Relaxed structures: P63/mmc Os(0001) on P63/mmc TiSe(10-10)

15 cells of Os(0001) on 4 of TiSe(10-10), with [25-70] along [2-42-3]; the film is strained by −1.0% and −3.7% in the plane and +1.1% along its normal. The learned potential PET-MAD placed the film on the substrate, for up to three pairs of terminations. DFT then relaxed up to 6 Å on each side of the interface, with the rest of the substrate held and the rest of the film rigid, and the same atoms of each slab alone.

The interface (Os90Se32Ti32), relaxed in r2SCAN+rVV10:
154
Lattice="6.8294 6.7532 0 -6.8294 6.7532 0 0 0 38.4" pbc="T T F"
Se -0.001 1.687 7.336
Se -3.416 8.44 7.336
Se -0.001 8.441 7.336
Se 3.413 8.441 7.336
Ti -1.708 3.178 8.615
Ti 1.706 3.178 8.615
Ti -5.125 6.948 8.617
Ti -1.71 6.948 8.617
Ti 1.705 6.948 8.617
Ti 5.119 6.948 8.617
Ti -1.709 9.931 8.615
Ti 1.706 9.931 8.615
Se -3.416 5.065 9.201
Se -0.001 5.065 9.201
Se 3.414 5.065 9.201
Se -0.001 11.818 9.201
Se 1.703 1.69 10.526
Se -1.712 8.443 10.526
Se 1.703 8.443 10.526
Se 5.118 8.443 10.526
Ti -3.418 3.418 11.322
Ti -0.003 3.418 11.322
Ti 3.412 3.418 11.322
Ti -3.418 6.711 11.319
Ti -0.003 6.711 11.319
Ti 3.411 6.711 11.319
Ti -0.003 10.171 11.322
Ti -0.003 13.464 11.319
Se -5.124 5.067 12.329
Se -1.709 5.067 12.329
Se 1.705 5.067 12.329
Se 5.12 5.067 12.329
Se 0.01 1.653 13.368
Se -0.006 8.366 13.374
Se -3.424 8.501 13.37
Se 3.406 8.462 13.362
Ti -1.628 3.39 14.262
Ti 1.616 3.425 14.323
Ti -5.026 6.733 14.296
Ti -1.837 6.732 14.3
Ti 1.798 6.712 14.341
Ti 5.051 6.739 14.288
Ti -1.606 10.146 14.278
Ti 1.606 10.136 14.264
Se -3.414 4.953 15.22
Se -0.01 11.881 15.231
Se 3.464 5.003 15.343
Se -0.053 5.122 15.337
Se -1.706 1.701 16.452
Se 1.707 1.892 16.468
Se 1.709 8.293 16.476
Se -1.717 8.46 16.455
Ti -0.098 3.394 17.787
Se -5.113 5.101 17.823
Ti -0.096 6.81 17.82
Ti 3.504 6.804 17.824
Ti -3.33 10.151 17.823
Ti 0.114 0.446 17.945
Ti 0.091 9.748 17.923
Ti 3.325 9.748 17.943
Se 1.704 5.1 18.045
Ti -3.533 7.217 17.954
Se -2.006 5.107 18.102
Se -1.413 11.852 18.127
Os -0.57 2.396 20.117
Os -0.569 7.845 20.126
Os 3.967 7.845 20.112
Os -2.861 9.149 20.126
Os 1.682 3.76 20.191
Os 3.976 5.122 20.247
Os 1.679 6.48 20.189
Os -5.148 7.818 20.203
Os 1.682 9.181 20.199
Os -2.86 3.746 20.29
Os -5.125 5.126 20.275
Os -0.578 5.125 20.251
Os -2.857 6.497 20.289
Os 6.242 6.497 20.283
Os -0.585 10.498 20.283
Os 0.941 2.419 22.348
Os 0.954 5.122 22.349
Os 0.945 7.826 22.345
Os -1.317 3.764 22.407
Os 3.22 3.757 22.365
Os -3.602 5.123 22.41
Os -5.888 6.489 22.368
Os -1.318 6.477 22.41
Os 3.221 6.487 22.366
Os -3.603 7.828 22.379
Os 5.494 7.831 22.396
Os -1.335 9.167 22.395
Os 3.224 9.167 22.377
Os 0.944 10.508 22.364
Os -1.342 11.875 22.427
Os -0.579 2.417 24.541
Os -2.859 3.77 24.542
Os 1.691 3.772 24.536
Os -5.145 5.121 24.542
Os -0.577 5.121 24.545
Os 3.961 5.122 24.535
Os -2.859 6.474 24.545
Os 1.691 6.471 24.536
Os 6.244 6.476 24.541
Os -5.134 7.824 24.543
Os -0.578 7.827 24.538
Os 3.966 7.823 24.535
Os -2.864 9.175 24.538
Os 1.696 9.175 24.543
Os -0.584 10.521 24.54
Os 0.941 2.421 26.761
Os -1.335 3.772 26.761
Os 3.217 3.772 26.761
Os -3.612 5.122 26.761
Os 0.941 5.122 26.761
Os -5.888 6.473 26.761
Os -1.336 6.473 26.761
Os 3.217 6.473 26.761
Os -3.612 7.823 26.761
Os 0.941 7.824 26.761
Os 5.494 7.824 26.761
Os -1.335 9.174 26.761
Os 3.217 9.174 26.761
Os 0.941 10.525 26.761
Os -1.335 11.875 26.761
Os -0.581 2.419 28.963
Os -2.858 3.77 28.963
Os 1.695 3.77 28.963
Os -5.134 5.12 28.963
Os -0.581 5.12 28.963
Os 3.972 5.12 28.963
Os -2.858 6.471 28.963
Os 1.695 6.471 28.963
Os 6.248 6.471 28.963
Os -5.134 7.821 28.963
Os -0.581 7.821 28.963
Os 3.972 7.821 28.963
Os -2.858 9.172 28.963
Os 1.695 9.172 28.963
Os -0.581 10.523 28.963
Os 0.951 2.42 31.077
Os -1.325 3.77 31.077
Os 3.228 3.77 31.077
Os -3.602 5.121 31.077
Os 0.951 5.121 31.077
Os -5.878 6.472 31.077
Os -1.325 6.472 31.077
Os 3.228 6.472 31.077
Os -3.602 7.822 31.077
Os 0.951 7.822 31.077
Os 5.504 7.822 31.077
Os -1.325 9.173 31.077
Os 3.228 9.173 31.077
Os 0.951 10.524 31.077
Os -1.325 11.874 31.077

The strained slab of P63/mmc Os(0001) alone (Os90), relaxed in r2SCAN+rVV10:
90
Lattice="6.8294 6.7532 0 -6.8294 6.7532 0 0 0 24" pbc="T T F"
Os -0.557 2.562 6.58
Os -2.833 3.913 6.58
Os 1.72 3.913 6.58
Os -5.11 5.263 6.58
Os -0.557 5.263 6.58
Os 3.996 5.263 6.58
Os -2.833 6.614 6.58
Os 1.72 6.614 6.58
Os 6.273 6.614 6.58
Os -5.11 7.965 6.58
Os -0.557 7.965 6.58
Os 3.996 7.965 6.58
Os -2.833 9.315 6.58
Os 1.72 9.315 6.58
Os -0.557 10.666 6.58
Os 0.97 2.562 8.684
Os -1.306 3.913 8.684
Os 3.247 3.913 8.684
Os -3.583 5.263 8.684
Os 0.97 5.263 8.684
Os -5.859 6.614 8.684
Os -1.306 6.614 8.684
Os 3.247 6.614 8.684
Os -3.583 7.965 8.684
Os 0.97 7.965 8.684
Os 5.523 7.965 8.684
Os -1.306 9.315 8.684
Os 3.247 9.315 8.684
Os 0.97 10.666 8.684
Os -1.306 12.017 8.684
Os -0.562 2.562 10.857
Os -2.839 3.913 10.857
Os 1.714 3.913 10.857
Os -5.115 5.263 10.857
Os -0.562 5.263 10.857
Os 3.991 5.263 10.857
Os -2.839 6.614 10.857
Os 1.714 6.614 10.857
Os 6.267 6.614 10.857
Os -5.115 7.964 10.857
Os -0.562 7.965 10.857
Os 3.991 7.965 10.857
Os -2.839 9.315 10.857
Os 1.714 9.315 10.857
Os -0.562 10.666 10.857
Os 0.962 2.562 13.088
Os -1.314 3.912 13.088
Os 3.239 3.912 13.088
Os -3.591 5.263 13.088
Os 0.962 5.263 13.088
Os -5.867 6.614 13.088
Os -1.314 6.614 13.088
Os 3.239 6.614 13.088
Os -3.591 7.964 13.088
Os 0.962 7.964 13.088
Os 5.515 7.964 13.088
Os -1.314 9.315 13.088
Os 3.239 9.315 13.088
Os 0.962 10.666 13.088
Os -1.314 12.016 13.088
Os -0.56 2.56 15.291
Os -2.836 3.91 15.291
Os 1.717 3.91 15.291
Os -5.113 5.261 15.291
Os -0.56 5.261 15.291
Os 3.993 5.261 15.291
Os -2.836 6.612 15.291
Os 1.717 6.612 15.291
Os 6.269 6.612 15.291
Os -5.113 7.962 15.291
Os -0.56 7.962 15.291
Os 3.993 7.962 15.291
Os -2.836 9.313 15.291
Os 1.717 9.313 15.291
Os -0.56 10.664 15.291
Os 0.972 2.561 17.404
Os -1.304 3.911 17.404
Os 3.249 3.911 17.404
Os -3.581 5.262 17.404
Os 0.972 5.262 17.404
Os -5.857 6.612 17.404
Os -1.304 6.612 17.404
Os 3.249 6.612 17.404
Os -3.581 7.963 17.404
Os 0.972 7.963 17.404
Os 5.525 7.963 17.404
Os -1.304 9.314 17.404
Os 3.249 9.314 17.404
Os 0.972 10.664 17.404
Os -1.304 12.015 17.404
